Relaxed structures from a DFT study of these cases:
- a Si vacancy with added H near the interface of HfO2/SiO2 on Si0.75Ge0.25(001) strained to Si
- a Si vacancy near the interface of HfO2/SiO2 on Si0.75Ge0.25(001) strained to Si

They can include metastable forms and reference structures, such as a clean host or a free molecule. Learned potentials proposed many of the starting structures, and made any amorphous part.

A periodic cell (Ge22H5Hf33O130Si99, net moment 1 μB), relaxed in r2SCAN:
289
Lattice="10.8885 0 0 0 10.8885 0 1.0626 -0.3853 38.1647" pbc="T T T"
O 2.852 2.774 0.074
O 8.321 8.144 0.123
Si 4.057 3.873 0.215
Si 9.484 9.282 0.194
Si 1.604 1.758 0.325
Si 2.01 7.07 0.289
Si 4.081 9.4 0.273
Si 7.215 6.99 0.399
Si 7.512 1.815 0.481
Si 9.156 3.585 0.48
Ge 2.84 0.068 1.538
Si 0.255 8.152 1.491
Si 8.525 0.065 1.626
Si 5.688 2.788 1.601
Si 3.083 5.518 1.63
Ge 5.599 8.193 1.625
Ge 8.316 5.401 1.73
Ge 0.079 2.767 1.761
Si 4.308 1.39 2.931
Ge 1.573 4.224 2.989
Si 9.822 6.804 2.954
Si 1.53 9.533 2.962
Ge 7.031 9.631 2.96
Si 6.926 4.104 3.129
Si 4.347 6.816 3.102
Si 9.774 1.305 3.166
Ge 8.416 8.179 4.337
Si 5.628 0.057 4.369
Ge 2.944 2.749 4.352
Si 8.358 2.727 4.421
Si 0.219 5.523 4.425
Si 2.922 8.208 4.359
Si 0.266 -0.034 4.459
Si 5.663 5.486 4.509
Si 1.593 1.378 5.79
Si 6.993 1.38 5.752
Si 4.273 4.117 5.78
Si 9.754 4.112 5.765
Si 1.58 6.866 5.754
Si 7.057 6.853 5.809
Si 9.756 9.531 5.771
Si 4.293 9.558 5.751
Si 2.962 0.04 7.144
Ge 8.376 0.017 7.143
Ge 5.627 2.73 7.144
Si 8.439 5.504 7.146
Si 0.221 2.746 7.153
Ge 2.92 5.492 7.163
Si 5.669 8.214 7.154
Ge 11.083 8.161 7.176
Si 4.286 1.361 8.55
Si 9.759 1.382 8.534
Si 1.558 4.112 8.547
Ge 7.035 4.156 8.499
Si 4.329 6.841 8.535
Si 9.739 6.815 8.606
Ge 1.576 9.579 8.555
Si 7.021 9.552 8.557
Si 11.059 0.027 9.946
Si 5.692 0.06 9.921
Ge 8.35 2.726 9.94
Si 2.982 2.79 9.889
Si 5.656 5.473 9.92
Si 11.114 5.451 9.957
Ge 2.982 8.185 9.971
Si 8.363 8.203 9.952
Si 1.606 1.405 11.169
Si 6.836 1.539 11.35
Si 4.489 3.977 11.284
Si 9.718 4.111 11.286
Si 1.611 6.778 11.336
Si 6.996 6.83 11.289
Si 4.404 9.574 11.295
Si 9.654 9.601 11.365
Ge 3.036 0.126 12.557
Ge 11.066 2.652 12.558
Si 3.096 5.405 12.668
Ge 8.344 5.469 12.694
Si 11.102 8.197 12.704
Si 8.198 0.108 12.801
Ge 5.685 8.178 12.758
H 5.407 2.048 13.844
Ge 1.605 4.052 13.88
Si 1.672 9.604 13.886
Si 9.745 1.318 14.063
Si 9.755 6.841 14.097
Si 7.055 4.149 14.223
Si 4.237 6.852 14.167
Si 4.271 1.199 14.314
Ge 7.01 9.538 14.36
Si 10.974 5.215 15.241
Si 0.519 0.158 15.305
Si 2.602 2.48 15.296
Si 8.764 2.985 15.357
Si 3.212 8.662 15.376
Si 5.852 5.775 15.474
Si 5.016 10.248 15.549
Si 8.258 7.855 15.636
O 1.469 1.403 15.788
O 9.91 4.08 15.837
O 7.027 6.824 15.922
H 0.852 5.839 16.342
O 3.016 3.325 16.616
O 8.203 2.208 16.684
O 11.164 10.2 16.696
O 2.403 8.544 16.834
O 5.117 5.407 16.884
H 5.282 10.569 16.982
O 8.899 8.095 17.135
Si 1.248 9.331 17.686
O 6.461 3.536 18.06
Si 7.856 2.718 18.179
Si 2.576 3.393 18.166
O 10.017 5.918 18.162
O 1.055 3.988 18.285
Si 5.31 4.649 18.29
Si 9.761 7.503 18.384
O 11.186 8.265 18.444
O 9.209 3.482 18.691
O 2.675 1.911 18.779
O 3.823 4.227 18.817
Si 10.484 4.507 18.832
O 1.976 10.264 18.794
O 7.45 1.49 19.126
O 5.954 5.572 19.457
Si 2.054 0.735 19.678
O 8.964 7.724 19.809
O 11.431 1.23 20.036
O 6.645 10.064 20.144
Si 7.513 0.538 20.416
O 10.704 4.77 20.402
O 9.104 0.237 20.618
O 2.904 0.537 21.035
Si 6.376 5.178 20.973
Si 10.376 1.011 21.215
O 7.815 4.516 21.252
Si 9.174 7.979 21.401
Hf 5.983 8.788 21.473
O 5.269 4.145 21.593
O 6.371 6.65 21.68
O 7.047 1.21 21.802
O 3.233 5.74 21.824
O 10.349 8.938 21.753
Hf 9.698 4.449 22.002
O 4.134 8.213 22.046
O 10.027 2.403 22.05
O 7.836 8.565 22.229
O 2.839 3.121 22.319
Si 3.873 4.347 22.348
O 9.302 6.57 22.256
O 1.535 7.681 22.312
O 11.035 0.265 22.498
Si 2.998 7.168 22.532
O 5.374 10.264 22.736
Hf 3.133 1.013 22.942
O 11.278 4.799 23.312
Hf 0.679 9.217 23.287
Hf 7.564 6.624 23.504
O 2.57 9.937 23.453
Hf 6.563 0.835 23.691
O 4.886 1.94 23.741
O 1.58 1.797 23.894
O 3.825 4.58 24.007
O 6.455 4.99 23.98
Hf 10.424 1.523 24.116
O 8.845 4.85 24.118
O 8.397 1.968 24.159
O 3.33 7.188 24.207
O 5.862 7.599 24.21
Hf 1.832 3.811 24.334
Hf 4.424 9.177 24.288
O 11.449 7.812 24.823
Hf 10.416 6.018 24.896
O 10.621 10.586 24.894
O 8.717 7.441 24.953
O 6.207 10.132 25.049
Hf 5.022 5.903 25.144
O 3.703 0.317 25.217
Hf 7.488 3.589 25.172
O 10.987 3.053 25.418
O 1.365 5.462 25.63
O 6.568 1.655 25.701
Hf 4.527 2.181 25.876
O 2.704 2.994 26.059
O 5.572 3.993 26.091
Hf 2.142 7.3 26.171
O 3.702 8.754 26.191
O 6.687 6.253 26.482
O 3.745 6.005 26.668
O 8.589 9.754 26.683
O 9.777 5.979 26.771
Hf 6.805 -0.261 26.914
Hf 8.284 7.571 26.946
Hf 10.508 10.403 26.949
O 1.442 0.758 27.008
O 1.267 9.103 27.028
O 7.983 3.74 27.064
Hf 3.007 10.457 27.063
O 9.912 1.436 27.192
Hf 0.927 2.698 27.317
O 4.679 0.874 27.509
O 6.48 8.799 27.713
Hf 6.497 4.899 28.051
O 1.931 6.887 28.231
O 9.96 7.93 28.18
O 7.253 1.117 28.346
O 10.377 3.896 28.359
Hf 8.864 2.478 28.534
O 2.228 3.775 28.478
O 4.892 3.654 28.616
Hf 3.367 5.455 28.653
O 8.01 6.156 28.708
Hf 9.943 5.838 28.91
O 5.212 6.373 29.006
O 2.758 9.703 29.024
O 10.607 10.318 29.033
Hf 0.821 8.495 29.135
Hf 5.586 1.864 29.359
O 0.913 1.85 29.505
Hf 5.754 8.312 29.546
O 7.287 3.453 29.56
O 5.398 10.467 29.815
O 3.717 1.49 30.052
O 11.056 6.921 30.272
O 9.265 1.864 30.43
Hf 2.346 2.952 30.357
O 2.893 5.096 30.539
O 7.372 8.191 30.522
Hf 10.888 0.474 30.742
Hf 3.594 10.345 30.676
O 9.526 4.65 30.891
O 4.39 8.453 31.044
O 0.909 9.345 31.043
O 5.84 2.487 31.392
Hf 7.917 3.227 31.55
O 1.936 0.841 31.758
O 1.043 3.671 31.809
Si 10.564 4.487 32.109
Si 7.699 8.39 32.092
O 3.49 3.363 32.227
O 7.062 4.914 32.224
Hf 11.153 7.851 32.296
O 9.869 0.078 32.434
O 2.381 7.195 32.415
O 9.16 7.828 32.359
O 7.45 9.937 32.466
Hf 2.5 5.167 32.615
Si 4.822 2.584 32.667
O 7.793 1.69 32.785
O 11.222 5.796 32.778
O 6.487 7.575 32.906
O 3.201 9.821 32.855
O 4.252 1.1 33.04
Si 8.396 0.231 33.077
Si 2.738 0.46 33.145
O 4.712 5.926 33.095
Hf 4.043 7.934 33.113
O 9.741 3.57 33.207
Si 6.362 5.922 33.24
O 5.434 3.306 33.997
O 11.191 8.709 34.084
O 1.916 0.767 34.464
O 2.426 5.176 34.578
O 8.251 0.048 34.7
O 7.175 5.825 34.653
Si 9.966 3.421 34.868
O 3.404 7.591 34.97
O 11.495 2.872 35.204
O 8.774 2.494 35.41
O 9.628 4.901 35.409
O 9.25 7.458 35.391
O 3.477 2.535 35.475
Si 5.105 2.787 35.525
Si 10.749 8.126 35.515
Si 1.946 1.953 35.58
Si 8.48 6.049 35.608
Si 2.427 6.43 35.596
Si 7.793 1.226 35.708
O 6.18 1.552 35.662
O 11.809 6.961 35.88
O 5.444 3.787 36.771
O 10.812 9.206 36.76
O 1.855 1.267 37.045
O 2.843 5.861 37.066
O 7.871 5.976 37.112
O 8.119 0.764 37.212
H 5.797 9.588 37.232
H 10.72 3.642 37.33
O 4.03 7.916 37.961

A periodic cell (Ge22H5Hf33O130Si99, charge +1), relaxed in r2SCAN:
289
Lattice="10.8885 0 0 0 10.8885 0 1.0626 -0.3853 38.1647" pbc="T T T"
O 2.835 2.787 0.097
O 8.306 8.148 0.146
Si 4.042 3.882 0.209
Si 9.471 9.284 0.188
Si 1.588 1.766 0.319
Si 1.994 7.071 0.28
Si 4.066 9.407 0.267
Si 7.2 6.989 0.392
Si 7.498 1.814 0.474
Si 9.139 3.586 0.476
Ge 2.826 0.075 1.535
Si 0.239 8.154 1.488
Si 8.513 0.065 1.625
Si 5.672 2.793 1.593
Si 3.065 5.524 1.632
Ge 5.582 8.194 1.621
Ge 8.295 5.399 1.732
Ge 0.06 2.769 1.762
Si 4.292 1.4 2.923
Si 9.803 6.804 2.943
Ge 1.55 4.231 2.983
Si 1.513 9.538 2.953
Ge 7.014 9.63 2.953
Si 6.901 4.103 3.126
Si 4.326 6.824 3.099
Si 9.759 1.307 3.166
Ge 8.395 8.172 4.337
Si 5.614 0.066 4.358
Si 8.333 2.723 4.415
Ge 2.924 2.756 4.35
Si 0.189 5.525 4.423
Si 2.9 8.22 4.356
Si 0.254 -0.031 4.46
Si 5.636 5.487 4.506
Si 1.553 6.873 5.738
Si 4.277 9.58 5.736
Si 1.581 1.383 5.79
Si 6.979 1.373 5.751
Si 4.243 4.126 5.781
Si 9.715 4.111 5.753
Si 7.034 6.841 5.807
Si 9.743 9.524 5.759
Ge 8.365 0.001 7.15
Ge 5.607 2.726 7.133
Si 11.07 2.749 7.131
Si 5.647 8.232 7.126
Si 2.962 0.059 7.154
Ge 2.88 5.508 7.159
Si 8.399 5.481 7.16
Ge 11.059 8.161 7.178
Si 9.763 1.357 8.524
Si 1.49 4.124 8.517
Ge 6.988 4.123 8.526
Si 4.296 6.888 8.497
Ge 1.569 9.586 8.534
Si 4.291 1.386 8.572
Si 9.71 6.801 8.594
Si 7.026 9.511 8.553
Si 2.897 2.812 9.838
Si 5.69 0.018 9.922
Si 5.613 5.541 9.866
Si 11.079 0.022 9.955
Ge 8.345 2.691 9.959
Si 11.056 5.447 9.965
Ge 2.955 8.211 9.975
Si 8.352 8.155 9.975
Si 1.631 1.406 11.183
Si 4.213 4.231 11.19
Si 7.114 1.202 11.335
Si 9.672 4.085 11.312
Si 1.538 6.823 11.309
Si 6.971 6.769 11.311
Si 9.71 9.536 11.338
Si 4.397 9.582 11.313
H 5.135 3.307 11.917
Ge 3.191 0.279 12.594
Ge 11.07 2.647 12.552
Ge 8.144 5.254 12.747
Si 2.947 5.558 12.717
Ge 5.691 8.169 12.749
Si 11.103 8.18 12.711
Si 8.368 -0.075 12.877
Si 1.75 9.65 13.836
Ge 1.568 4.057 13.897
Si 9.679 6.744 14.019
Si 9.816 1.302 14.088
Si 4.694 1.609 14.239
Si 4.244 6.917 14.196
Si 6.666 3.694 14.31
Ge 7.035 9.446 14.379
Si 2.77 2.559 15.239
Si 10.849 5.143 15.22
Si 0.65 0.195 15.281
Si 8.637 2.849 15.371
Si 3.303 8.822 15.372
Si 5.761 5.639 15.476
Si 5.138 10.487 15.467
O 1.767 1.336 15.647
Si 8.229 7.697 15.611
O 9.692 4.068 15.738
O 7.095 6.532 15.783
H 0.684 5.765 16.345
O 3.056 3.364 16.609
O 8.227 2.072 16.746
O 11.253 10.299 16.691
O 2.499 8.678 16.82
H 5.463 -0.138 16.899
O 5.058 5.443 16.93
O 8.847 7.969 17.104
Si 1.283 9.37 17.682
O 6.5 3.567 17.948
Si 7.858 2.703 18.199
Si 2.596 3.36 18.163
O 10.049 5.879 18.18
O 1.073 3.953 18.268
Si 5.32 4.627 18.302
O 11.191 8.246 18.301
Si 9.774 7.464 18.357
O 2.674 1.853 18.711
O 9.228 3.455 18.674
O 3.853 4.156 18.845
Si 10.509 4.468 18.854
O 1.946 10.232 18.874
O 7.369 1.56 19.203
O 5.979 5.528 19.465
Si 2.067 0.738 19.705
O 9.008 7.732 19.782
O 0.574 1.277 20.066
O 6.657 10.074 20.156
Si 7.521 0.547 20.444
O 10.737 4.722 20.415
O 9.126 0.274 20.558
O 2.941 0.567 21.043
Si 6.394 5.172 20.994
Si 10.382 1.029 21.22
O 7.835 4.509 21.259
Si 9.198 7.983 21.384
Hf 5.993 8.802 21.495
O 5.286 4.143 21.614
O 6.388 6.655 21.671
O 10.376 8.943 21.723
O 3.254 5.745 21.826
O 7.101 1.183 21.854
Hf 9.714 4.452 22.023
O 4.141 8.22 22.028
O 10.023 2.408 22.069
O 9.318 6.573 22.235
O 7.863 8.569 22.213
O 2.854 3.128 22.336
O 1.546 7.681 22.312
Si 3.887 4.354 22.364
O 11.017 0.264 22.501
Si 3.012 7.174 22.53
O 5.376 10.278 22.754
Hf 3.154 1.023 22.965
O 11.295 4.809 23.319
Hf 0.687 9.219 23.283
Hf 7.584 6.639 23.501
O 2.575 9.944 23.451
Hf 6.576 0.835 23.733
O 4.904 1.955 23.763
O 1.584 1.797 23.894
O 3.835 4.594 24.019
O 6.471 5.009 23.981
Hf 10.429 1.523 24.128
O 8.86 4.86 24.116
O 8.406 1.977 24.186
O 3.346 7.202 24.206
O 5.877 7.617 24.192
Hf 1.843 3.813 24.343
Hf 4.427 9.187 24.299
O 11.462 7.815 24.821
Hf 10.43 6.023 24.907
O 10.63 10.584 24.898
O 8.732 7.447 24.954
Hf 5.038 5.919 25.144
O 6.211 10.132 25.072
O 3.709 0.327 25.218
Hf 7.499 3.602 25.178
O 10.996 3.062 25.422
O 1.378 5.467 25.64
O 6.578 1.66 25.728
Hf 4.539 2.193 25.896
O 2.711 2.997 26.066
O 5.584 4.005 26.088
Hf 2.152 7.306 26.175
O 3.71 8.762 26.198
O 6.696 6.263 26.482
O 3.758 6.015 26.67
O 8.593 9.759 26.691
O 9.783 5.982 26.777
Hf 6.807 -0.262 26.938
O 1.445 0.764 27.011
Hf 8.291 7.577 26.95
O 1.272 9.107 27.031
Hf 10.512 10.408 26.953
O 7.991 3.748 27.07
Hf 3.009 10.464 27.067
O 9.915 1.442 27.194
Hf 0.929 2.703 27.32
O 4.683 0.872 27.519
O 6.491 8.792 27.724
Hf 6.501 4.904 28.051
O 1.937 6.89 28.234
O 9.966 7.933 28.185
O 7.26 1.117 28.365
O 10.382 3.9 28.367
Hf 8.868 2.483 28.539
O 2.234 3.775 28.483
O 4.897 3.647 28.602
Hf 3.369 5.457 28.651
O 8.013 6.161 28.711
Hf 9.945 5.841 28.914
O 5.215 6.368 29.012
O 2.759 9.707 29.027
O 10.61 10.321 29.037
Hf 0.826 8.5 29.138
Hf 5.589 1.868 29.364
O 0.914 1.852 29.509
O 7.288 3.458 29.564
Hf 5.758 8.306 29.552
O 5.399 10.461 29.815
O 3.722 1.491 30.062
O 11.059 6.925 30.279
O 9.267 1.87 30.438
Hf 2.347 2.952 30.36
O 2.899 5.098 30.541
O 7.375 8.187 30.531
Hf 10.889 0.477 30.745
Hf 3.598 10.345 30.676
O 9.524 4.656 30.897
O 4.391 8.451 31.05
O 0.911 9.35 31.047
O 5.841 2.491 31.398
Hf 7.917 3.231 31.55
O 1.937 0.845 31.763
O 1.043 3.677 31.81
Si 10.564 4.492 32.112
Si 7.698 8.393 32.099
O 3.488 3.366 32.233
O 7.062 4.917 32.229
Hf 11.15 7.854 32.292
O 9.869 0.08 32.438
O 2.379 7.2 32.42
O 9.158 7.833 32.374
O 7.446 9.941 32.469
Hf 2.5 5.172 32.61
Si 4.821 2.588 32.669
O 7.794 1.697 32.796
O 11.22 5.8 32.784
O 6.484 7.58 32.914
O 3.205 9.826 32.861
Si 8.394 0.234 33.076
Si 2.74 0.463 33.147
O 4.253 1.108 33.056
O 4.709 5.929 33.098
Hf 4.042 7.939 33.112
O 9.743 3.574 33.213
Si 6.358 5.926 33.239
O 5.43 3.313 34.001
O 11.194 8.709 34.089
O 1.915 0.77 34.467
O 2.42 5.174 34.579
O 8.247 0.049 34.703
O 7.17 5.826 34.657
Si 9.963 3.424 34.868
O 3.403 7.593 34.978
O 11.49 2.877 35.217
O 8.776 2.496 35.424
O 9.625 4.901 35.42
O 9.247 7.459 35.403
O 3.474 2.537 35.492
Si 5.1 2.792 35.521
Si 10.749 8.125 35.512
Si 1.941 1.958 35.576
Si 8.476 6.049 35.603
Si 2.424 6.431 35.589
Si 7.79 1.229 35.702
O 6.178 1.561 35.674
O 11.809 6.966 35.897
O 5.432 3.793 36.775
O 10.8 9.207 36.763
O 1.844 1.272 37.048
O 2.839 5.857 37.066
O 7.863 5.975 37.112
O 8.109 0.76 37.213
H 5.782 9.595 37.228
H 10.71 3.656 37.336
O 4.011 7.925 37.972

A periodic cell (Ge22H5Hf33O130Si99, net moment 1 μB), relaxed in r2SCAN:
289
Lattice="10.8885 0 0 0 10.8885 0 1.0626 -0.3853 38.1647" pbc="T T T"
O 2.788 2.78 0.09
O 8.254 8.151 0.136
Si 3.999 3.871 0.234
Si 9.428 9.276 0.211
Si 1.544 1.758 0.335
Si 1.944 7.062 0.306
Si 4.01 9.401 0.297
Si 7.155 6.989 0.406
Si 7.447 1.807 0.504
Si 9.083 3.579 0.504
Si 0.184 8.139 1.515
Ge 2.767 0.068 1.559
Si 8.459 0.054 1.65
Si 5.614 2.781 1.623
Ge 5.53 8.183 1.636
Ge 8.241 5.399 1.749
Si 3.013 5.511 1.653
Ge 10.899 2.757 1.773
Si 4.221 1.394 2.958
Ge 1.492 4.219 3.01
Si 9.741 6.8 2.981
Si 1.453 9.533 2.983
Ge 6.955 9.619 2.981
Si 6.848 4.102 3.148
Si 4.274 6.815 3.122
Si 9.705 1.302 3.189
Si 5.549 0.061 4.377
Ge 2.845 2.74 4.388
Si 8.276 2.72 4.438
Si 0.13 5.511 4.447
Si 2.847 8.211 4.377
Ge 8.33 8.165 4.373
Si 0.188 -0.04 4.49
Si 5.579 5.479 4.533
Si 1.487 1.378 5.849
Si 6.912 1.373 5.772
Si 4.189 4.103 5.8
Si 9.651 4.105 5.793
Si 1.496 6.863 5.757
Si 9.668 9.529 5.798
Si 4.212 9.581 5.763
Si 6.965 6.837 5.854
Ge 8.284 0.011 7.175
Si 2.897 0.056 7.185
Ge 5.55 2.721 7.165
Si 10.955 2.73 7.21
Ge 2.824 5.481 7.158
Si 8.333 5.467 7.202
Si 5.583 8.246 7.161
Ge 10.998 8.15 7.182
Si 1.438 4.108 8.534
Si 4.227 6.874 8.491
Ge 1.481 9.589 8.549
Si 4.24 1.37 8.61
Si 9.573 1.386 8.64
Ge 6.93 4.106 8.59
Si 9.653 6.804 8.613
Si 6.944 9.549 8.605
Si 10.965 0.022 9.943
Si 2.857 2.807 9.86
Si 5.568 5.567 9.866
Ge 2.856 8.159 9.941
Si 5.616 0.027 10.005
Si 10.993 5.421 9.962
Si 8.306 8.187 9.975
Ge 8.108 2.649 10.162
Si 1.532 1.389 11.14
Si 4.178 4.26 11.189
Si 9.616 4.072 11.316
Si 1.461 6.799 11.319
Si 6.941 6.809 11.306
Si 4.299 9.499 11.269
Si 9.637 9.557 11.379
Si 6.691 1.253 11.755
H 5.118 3.424 11.984
Ge 2.984 0.116 12.498
Ge 11.046 2.657 12.55
Ge 8.253 5.411 12.73
Si 2.93 5.576 12.689
Si 11.041 8.172 12.699
Ge 5.667 8.192 12.755
Si 8.319 -0.044 12.903
Si 4.654 1.318 13.792
Si 1.678 9.545 13.838
Ge 1.613 4.036 13.863
Si 9.834 1.303 14.106
Si 9.733 6.772 14.08
Si 4.249 6.884 14.183
Si 7 4.028 14.27
Ge 7.066 9.451 14.404
Si 2.895 2.485 15.078
Si 10.977 5.166 15.237
Si 0.693 0.175 15.263
Si 3.299 8.757 15.333
Si 5.069 10.428 15.322
Si 8.779 2.931 15.376
O 1.889 1.269 15.52
Si 5.833 5.715 15.474
Si 8.267 7.754 15.649
O 9.898 4.059 15.851
O 7.058 6.698 15.929
H 0.851 5.839 16.31
O 3.195 3.223 16.504
H 5.254 0.057 16.711
O 8.263 2.132 16.708
O 11.337 10.352 16.73
O 2.536 8.656 16.816
O 5.09 5.401 16.891
O 8.931 8.014 17.13
Si 1.35 9.373 17.684
Si 2.669 3.296 18.041
O 6.565 3.578 17.995
Si 7.923 2.71 18.179
O 1.149 3.918 18.172
O 10.141 5.882 18.168
Si 5.354 4.616 18.27
O 11.258 8.26 18.329
Si 9.853 7.466 18.356
O 2.715 1.811 18.653
O 9.299 3.448 18.668
O 3.886 4.109 18.771
Si 10.599 4.447 18.792
O 2.025 10.196 18.903
O 7.458 1.54 19.169
O 5.959 5.539 19.456
Si 2.125 0.727 19.68
O 9.075 7.706 19.788
O 0.629 1.267 20.048
O 6.712 10.072 20.146
Si 7.576 0.546 20.425
O 10.827 4.68 20.369
O 9.178 0.261 20.572
O 2.999 0.595 21.028
Si 6.422 5.17 20.965
Si 10.439 1.027 21.204
O 7.877 4.527 21.225
Si 9.245 7.974 21.381
Hf 6.038 8.795 21.471
O 5.327 4.138 21.611
O 6.418 6.647 21.66
O 10.403 8.95 21.744
O 7.137 1.19 21.831
O 3.297 5.749 21.821
Hf 9.774 4.457 21.962
O 4.184 8.224 22.035
O 10.067 2.407 22.053
O 9.373 6.566 22.236
O 7.899 8.55 22.201
O 2.884 3.137 22.333
O 1.586 7.687 22.305
Si 3.926 4.356 22.357
O 11.086 0.273 22.489
Si 3.051 7.177 22.524
O 5.435 10.264 22.74
Hf 3.183 1.032 22.948
O 11.325 4.803 23.3
Hf 0.73 9.225 23.28
O 2.621 9.949 23.439
Hf 7.616 6.62 23.481
Hf 6.612 0.837 23.709
O 4.936 1.948 23.746
O 1.621 1.806 23.894
O 3.87 4.593 24.014
O 6.5 5 23.981
Hf 10.465 1.532 24.108
O 8.891 4.85 24.102
O 8.44 1.973 24.175
O 3.378 7.201 24.201
O 5.914 7.606 24.19
Hf 1.877 3.82 24.335
Hf 4.469 9.184 24.284
O 11.489 7.818 24.813
Hf 10.454 6.022 24.888
O 8.753 7.439 24.941
O 10.661 10.595 24.887
Hf 5.069 5.919 25.144
O 6.242 10.136 25.061
O 3.74 0.331 25.218
Hf 7.535 3.599 25.171
O 11.024 3.063 25.414
O 1.404 5.471 25.624
O 6.608 1.662 25.714
Hf 4.568 2.192 25.884
O 2.742 3.002 26.061
O 5.615 4.005 26.089
Hf 2.179 7.308 26.168
O 3.736 8.765 26.186
O 6.717 6.269 26.485
O 3.782 6.015 26.666
O 8.624 9.758 26.68
O 9.81 5.985 26.763
Hf 6.842 -0.255 26.925
Hf 8.319 7.575 26.939
Hf 10.542 10.414 26.943
O 1.474 0.767 27.007
O 1.299 9.11 27.025
O 8.017 3.75 27.067
Hf 3.039 10.466 27.06
O 9.94 1.445 27.194
Hf 0.953 2.705 27.313
O 4.709 0.881 27.514
O 6.512 8.809 27.723
Hf 6.524 4.905 28.048
O 1.96 6.893 28.227
O 9.991 7.932 28.178
O 7.281 1.122 28.359
O 10.406 3.904 28.362
Hf 8.892 2.486 28.539
O 2.253 3.777 28.478
O 4.917 3.658 28.606
Hf 3.393 5.457 28.65
O 8.04 6.162 28.703
Hf 9.971 5.845 28.908
O 5.236 6.377 29.008
O 2.784 9.712 29.025
O 10.632 10.323 29.028
Hf 0.847 8.502 29.136
Hf 5.606 1.871 29.364
O 0.927 1.856 29.505
Hf 5.768 8.318 29.547
O 7.306 3.458 29.562
O 5.417 10.478 29.823
O 3.734 1.501 30.054
O 11.079 6.928 30.274
O 9.284 1.873 30.436
Hf 2.356 2.959 30.36
O 2.907 5.104 30.537
O 7.381 8.191 30.527
Hf 10.901 0.478 30.743
Hf 3.613 10.356 30.679
O 9.536 4.66 30.891
O 0.92 9.353 31.046
O 4.405 8.463 31.05
O 5.848 2.501 31.399
Hf 7.928 3.236 31.553
O 1.946 0.85 31.756
O 1.05 3.682 31.81
Si 10.571 4.498 32.113
Si 7.706 8.391 32.097
O 3.494 3.372 32.229
O 7.064 4.919 32.225
Hf 11.158 7.862 32.301
O 9.877 0.081 32.435
O 2.385 7.207 32.419
O 9.166 7.827 32.361
O 7.459 9.939 32.47
Hf 2.508 5.178 32.614
Si 4.826 2.595 32.673
O 7.802 1.694 32.782
O 11.227 5.807 32.781
O 6.492 7.58 32.911
O 3.207 9.831 32.861
O 4.256 1.111 33.044
Si 8.403 0.235 33.079
Si 2.742 0.47 33.147
O 4.711 5.935 33.09
Hf 4.045 7.944 33.12
O 9.741 3.582 33.209
Si 6.36 5.926 33.239
O 5.422 3.319 34.009
O 11.175 8.717 34.094
O 1.906 0.775 34.458
O 2.425 5.181 34.577
O 8.247 0.057 34.704
O 7.163 5.824 34.656
Si 9.954 3.427 34.873
O 3.402 7.591 34.977
O 11.481 2.879 35.21
O 8.761 2.499 35.41
O 9.614 4.906 35.417
O 9.233 7.458 35.398
O 3.461 2.532 35.483
Si 5.087 2.791 35.534
Si 10.732 8.129 35.522
Si 1.928 1.954 35.582
Si 8.463 6.049 35.615
Si 2.418 6.432 35.599
Si 7.78 1.232 35.71
O 6.167 1.558 35.661
O 11.799 6.966 35.876
O 5.409 3.78 36.794
O 10.78 9.196 36.779
O 1.818 1.264 37.044
O 2.811 5.857 37.074
O 7.84 5.972 37.113
O 8.089 0.77 37.218
H 10.639 3.624 37.347
H 5.722 9.591 37.255
O 3.951 7.923 37.989
